Relaxed structures: Pm-3n Mo3Si(100) on Fm-3m CaO(100)

1 cell of Mo3Si(100) on 2 of CaO(100), with [001] along [001]; the film is strained by −1.9% and −1.9% in the plane and +1.0% along its normal. The learned potential PET-MAD placed the film on the substrate, for up to three pairs of terminations. DFT then relaxed up to 6 Å on each side of the interface, with the rest of the substrate held and the rest of the film rigid, and the same atoms of each slab alone.

The interface (16 Ca, 15 Mo, 16 O and 5 Si atoms), relaxed in r2SCAN+rVV10:
52
Lattice="3.3892 3.3892 0 -3.3892 3.3892 0 0 0 43.2" pbc="T T F"
O -0.001 3.386 6.707
Ca -1.694 5.081 6.676
Ca 1.695 5.081 6.676
O -0.001 6.775 6.707
Ca -3.388 3.388 9.041
Ca 0.001 3.388 9.041
O 1.694 1.694 9.052
O 1.694 5.084 9.052
O 0 0 11.433
Ca -1.695 1.695 11.433
Ca 1.695 1.695 11.433
O 0 3.389 11.433
Ca 0 0 13.83
O -1.695 1.695 13.83
O 1.695 1.695 13.83
Ca 0 3.389 13.83
O 0 0 16.226
Ca -1.695 1.695 16.226
Ca 1.695 1.695 16.226
O 0 3.389 16.226
Ca 0 0 18.623
O -1.695 1.695 18.623
O 1.695 1.695 18.623
Ca 0 3.389 18.623
Ca -1.693 1.695 21.002
O -3.388 3.39 21.016
O 0.002 3.39 21.029
Ca -1.693 5.085 20.989
O -1.691 1.697 23.198
Ca -3.386 3.391 23.444
Ca 0.002 3.389 23.475
O -1.691 5.086 23.643
Mo -1.688 5.087 25.701
Si 0.009 3.393 26.724
Mo -0.843 0.856 26.878
Mo -2.527 2.54 26.877
Mo -1.685 5.087 28.122
Mo -0.837 2.546 29.299
Si -3.379 3.393 29.297
Mo 0.857 4.24 29.299
Mo -1.684 5.087 30.554
Mo -0.838 0.852 31.774
Mo -2.532 2.545 31.774
Si 0.01 3.393 31.773
Mo -1.684 5.087 33.027
Mo -0.835 2.547 34.184
Si -3.379 3.393 34.19
Mo 0.855 4.237 34.184
Mo -1.684 5.087 35.615
Mo -0.857 0.868 36.479
Mo -2.508 2.523 36.478
Si 0.01 3.392 36.59

The strained slab of Pm-3n Mo3Si(100) alone (15 Mo and 5 Si atoms), relaxed in r2SCAN+rVV10:
20
Lattice="3.3892 3.3892 0 -3.3892 3.3892 0 0 0 24" pbc="T T F"
Mo -1.684 5.09 6.586
Si 0.011 3.395 7.543
Mo -0.839 0.856 7.711
Mo -2.528 2.544 7.711
Mo -1.683 5.089 8.912
Mo -0.835 2.547 10.119
Si -3.378 3.394 10.126
Mo 0.858 4.242 10.119
Mo -1.683 5.089 11.401
Mo -0.837 0.853 12.598
Mo -2.53 2.546 12.599
Si 0.011 3.394 12.598
Mo -1.683 5.088 13.852
Mo -0.834 2.548 15.009
Si -3.378 3.394 15.015
Mo 0.856 4.239 15.009
Mo -1.683 5.089 16.44
Mo -0.856 0.869 17.303
Mo -2.507 2.524 17.303
Si 0.011 3.393 17.415

The interface (16 Ca, 15 Mo, 16 O and 5 Si atoms), relaxed in r2SCAN+rVV10:
52
Lattice="3.3892 3.3892 0 -3.3892 3.3892 0 0 0 44.8" pbc="T T F"
Ca -1.694 5.081 7.247
Ca 1.695 5.081 7.247
O -0.001 3.386 7.278
O -0.001 6.775 7.278
O 1.694 1.694 9.623
Ca -3.388 3.388 9.613
Ca 0.001 3.388 9.613
O 1.694 5.084 9.623
O 0 0 12.005
Ca -1.695 1.695 12.005
Ca 1.695 1.695 12.005
O 0 3.389 12.005
Ca 0 0 14.401
O -1.695 1.695 14.401
O 1.695 1.695 14.401
Ca 0 3.389 14.401
O 0 0 16.798
Ca -1.695 1.695 16.798
Ca 1.695 1.695 16.798
O 0 3.389 16.798
Ca 0 0 19.194
O -1.695 1.695 19.194
O 1.695 1.695 19.194
Ca 0 3.389 19.194
Ca -1.691 1.697 21.57
O 0.002 3.39 21.577
O 3.386 3.386 21.602
Ca -1.698 5.08 21.573
O -1.692 5.085 23.776
Ca 0.01 3.398 23.963
Ca -0.025 6.752 24.09
O -1.666 1.722 24.304
Mo -1.495 1.891 26.469
Si -2.271 4.505 26.761
Mo 0.168 3.554 26.951
Mo -0.587 6.188 27.671
Si 1.134 4.52 29.141
Mo 0.256 1.946 29.168
Mo -1.439 3.642 29.168
Mo -0.588 6.187 30.277
Mo -1.438 1.948 31.59
Mo 0.255 3.642 31.589
Si -2.286 4.49 31.59
Mo -0.591 6.183 32.796
Mo 0.259 1.947 34.041
Mo -1.438 3.644 34.041
Si 1.107 4.492 34.038
Mo -0.588 6.184 35.272
Mo -1.442 1.947 36.446
Mo 0.26 3.648 36.441
Si 1.103 1.105 36.606
Mo -0.583 6.181 37.607

The strained slab of Pm-3n Mo3Si(100) alone (15 Mo and 5 Si atoms), relaxed in r2SCAN+rVV10:
20
Lattice="3.3892 3.3892 0 -3.3892 3.3892 0 0 0 24" pbc="T T F"
Si -2.3 4.47 6.523
Mo -1.447 1.933 6.646
Mo 0.238 3.619 6.649
Mo -0.605 6.165 7.516
Mo 0.244 1.927 8.97
Mo -1.454 3.625 8.97
Si 1.09 4.471 8.967
Mo -0.605 6.165 10.104
Mo -1.452 1.929 11.402
Mo 0.241 3.623 11.402
Si -2.3 4.471 11.403
Mo -0.605 6.164 12.609
Mo 0.245 1.928 13.854
Mo -1.452 3.625 13.854
Si 1.093 4.473 13.851
Mo -0.602 6.165 15.085
Mo -1.456 1.928 16.259
Mo 0.246 3.629 16.254
Si -2.3 4.475 16.419
Mo -0.597 6.162 17.42
